Relaxed surfaces of Cs2SnZn3P4 (Ibam)

Miller indices refer to the conventional cell with roughly a = 5.8 Å, b = 11.6 Å, c = 15.2 Å. A slab's termination, or an adsorbate's site, needn't be the most stable one. Unless it was free, the lattice is the bulk crystal's, which may come from another functional.

A (001) slab (8 Cs, 16 P, 4 Sn and 12 Zn atoms), relaxed in r2SCAN:
40
Lattice="5.8491 0 0 0 11.5876 0 0 0 31.482" pbc="T T F"
Cs 1.404 4.304 8.604
Cs 1.521 10.098 8.604
P 1.46 1.422 10.516
P 4.361 4.249 10.514
P 1.464 7.216 10.516
P 4.413 10.043 10.514
Zn 2.929 2.75 11.954
Zn 0 2.988 11.988
Zn 0.005 5.783 11.971
Sn 2.961 5.785 11.958
Zn 5.845 8.544 11.954
Zn 2.924 8.781 11.988
Zn 2.919 11.576 11.971
Sn 5.813 11.579 11.958
P 4.401 1.483 13.431
P 1.478 4.327 13.404
P 4.372 7.277 13.431
P 1.447 10.121 13.404
Cs 1.491 1.441 15.733
Cs 4.416 4.352 15.749
Cs 1.433 7.235 15.733
Cs 4.358 10.146 15.749
P 4.402 1.466 18.078
P 1.477 4.311 18.051
P 4.372 7.26 18.078
P 1.448 10.105 18.051
Sn 0.036 0.008 19.524
Zn 2.93 0.011 19.511
Zn 2.925 2.806 19.494
Zn 0.004 3.044 19.528
Sn 2.888 5.802 19.524
Zn 5.844 5.805 19.511
Zn 0 8.6 19.494
Zn 2.921 8.838 19.528
P 1.436 1.545 20.968
P 4.385 4.372 20.966
P 1.488 7.338 20.968
P 4.389 10.166 20.966
Cs 4.329 1.49 22.878
Cs 4.445 7.284 22.878

A (001) slab (8 Cs, 16 P, 4 Sn and 12 Zn atoms), relaxed in r2SCAN with the first 16 atoms held:
40
Lattice="5.8491 0 0 0 11.5876 0 0 0 29.1578" pbc="T T F"
Cs 1.491 1.441 13.417
Cs 4.415 4.353 13.417
Cs 1.434 7.235 13.417
Cs 4.358 10.147 13.417
P 4.401 1.478 15.741
P 1.477 4.316 15.741
P 4.373 7.271 15.741
P 1.448 10.11 15.741
Sn 0 0 17.192
Zn 2.925 0 17.192
Zn 2.925 2.78 17.192
Zn 0 3.014 17.192
Zn 0 5.794 17.192
Sn 2.925 5.794 17.192
Zn 0 8.574 17.192
Zn 2.925 8.808 17.192
P 1.485 1.509 8.348
P 4.409 4.285 8.348
P 1.44 7.303 8.348
P 4.365 10.078 8.348
Sn 0 0 9.72
Zn 2.925 0 9.727
Zn 0 5.794 9.727
Sn 2.925 5.794 9.72
Zn 2.984 2.776 9.787
Zn 0.059 3.018 9.787
Zn 5.79 8.57 9.787
Zn 2.865 8.812 9.787
P 4.417 1.465 11.272
P 1.492 4.329 11.272
P 4.357 7.259 11.272
P 1.432 10.122 11.272
P 1.473 1.489 18.673
P 4.398 4.305 18.673
P 1.452 7.283 18.673
P 4.376 10.099 18.673
Cs 4.366 1.446 20.591
Cs 1.442 4.348 20.591
Cs 4.408 7.239 20.591
Cs 1.483 10.142 20.591

A (123) slab (16 Cs, 32 P, 8 Sn and 24 Zn atoms), relaxed in r2SCAN:
80
Lattice="9.9569 0 0 -3.3067 16.1304 0 0 0 27.6616" pbc="T T F"
Sn -1.997 14.359 8.318
Zn -0.444 6.177 8.51
Zn -1.148 10.417 8.49
Zn 0.468 2.332 8.694
Cs 6.237 1.401 8.947
P 8.211 8.144 8.922
P 1.224 10.846 8.926
P 0.388 14.807 8.901
P 2.832 2.773 8.974
Cs 5.449 5.406 9.049
P 2.07 6.713 9.02
Cs 4.583 9.411 9.035
Cs 3.74 13.446 9.007
P 9.793 0.054 9.061
P 8.91 4.028 9.1
P 7.305 12.109 9.077
Zn 2.239 0.518 9.86
Sn 0.594 8.555 9.851
Zn -0.173 12.608 9.944
Zn 1.175 4.638 9.961
Zn 1.398 10.875 11.448
Zn 0.477 15.008 11.433
Sn 3.04 2.842 11.477
Zn 2.315 6.772 11.538
P 2.886 15.437 12.012
P 5.448 3.306 12.126
P 4.612 7.388 12.133
P 3.809 11.38 12.119
Cs 8.86 1.98 12.218
Cs 8.078 5.981 12.19
Cs 7.263 10.024 12.241
Cs 6.407 14.083 12.215
P 2.387 0.582 12.42
P 0.739 8.643 12.399
P -0.128 12.735 12.368
P 1.579 4.639 12.5
Zn 3.019 9.222 12.995
Sn 2.279 13.185 13.012
Zn 4.815 1.026 13.104
Zn 3.956 5.123 13.068
Zn 5.586 3.467 14.557
Sn 4.815 7.439 14.65
Zn 3.138 15.5 14.593
Zn 4.075 11.401 14.666
P 8.014 3.911 15.242
P 5.515 15.984 15.162
P 7.222 7.888 15.294
P 6.355 11.981 15.263
Cs 1.541 2.512 15.444
Cs 0.687 6.54 15.446
Cs -0.169 10.599 15.42
P 4.953 1.187 15.536
P 3.285 9.243 15.542
P 2.482 13.235 15.528
Cs -0.984 14.643 15.471
P 4.208 5.186 15.65
Zn 4.78 13.851 16.123
Sn 7.361 1.65 16.185
Zn 6.617 5.615 16.229
Zn 5.696 9.748 16.214
Zn 7.267 8.015 17.718
Zn 5.919 15.985 17.701
Zn 8.162 3.975 17.801
Sn 6.5 12.068 17.81
P 1.491 0.465 18.562
P 0.608 4.438 18.601
P -0.211 8.514 18.585
Cs 2.511 11.212 18.626
P 5.024 13.91 18.641
Cs 1.645 15.217 18.612
P 7.569 1.72 18.688
Cs 4.164 3.092 18.714
Cs 3.354 7.177 18.655
P 5.87 9.777 18.735
P -1.117 12.48 18.739
P 6.706 5.817 18.761
Zn -0.024 2.161 18.968
Zn -1.715 10.206 19.172
Zn -2.418 14.446 19.151
Sn -0.866 6.264 19.343
